Relaxed surfaces of Ta4C3ClS (R3m)

Miller indices refer to the conventional cell with roughly a = 3.2 Å, c = 41.7 Å. A slab's termination, or an adsorbate's site, needn't be the most stable one. Unless it was free, the lattice is the bulk crystal's, which may come from another functional.

A (0001) slab (3 C, 1 Cl, 1 S and 4 Ta atoms), relaxed in PBEsol with the first 3 atoms held:
9
Lattice="3.164 0 0 -1.582 2.7401 0 0 0 25.8827" pbc="T T F"
Ta 0 1.827 11.749
C 1.582 0.913 13.006
Ta 0 0 14.34
Cl 0 0 7.438
Ta 1.582 0.913 9.26
C 0 0 10.441
C 0 1.827 15.575
Ta 1.582 0.913 16.784
S 0 0 18.434
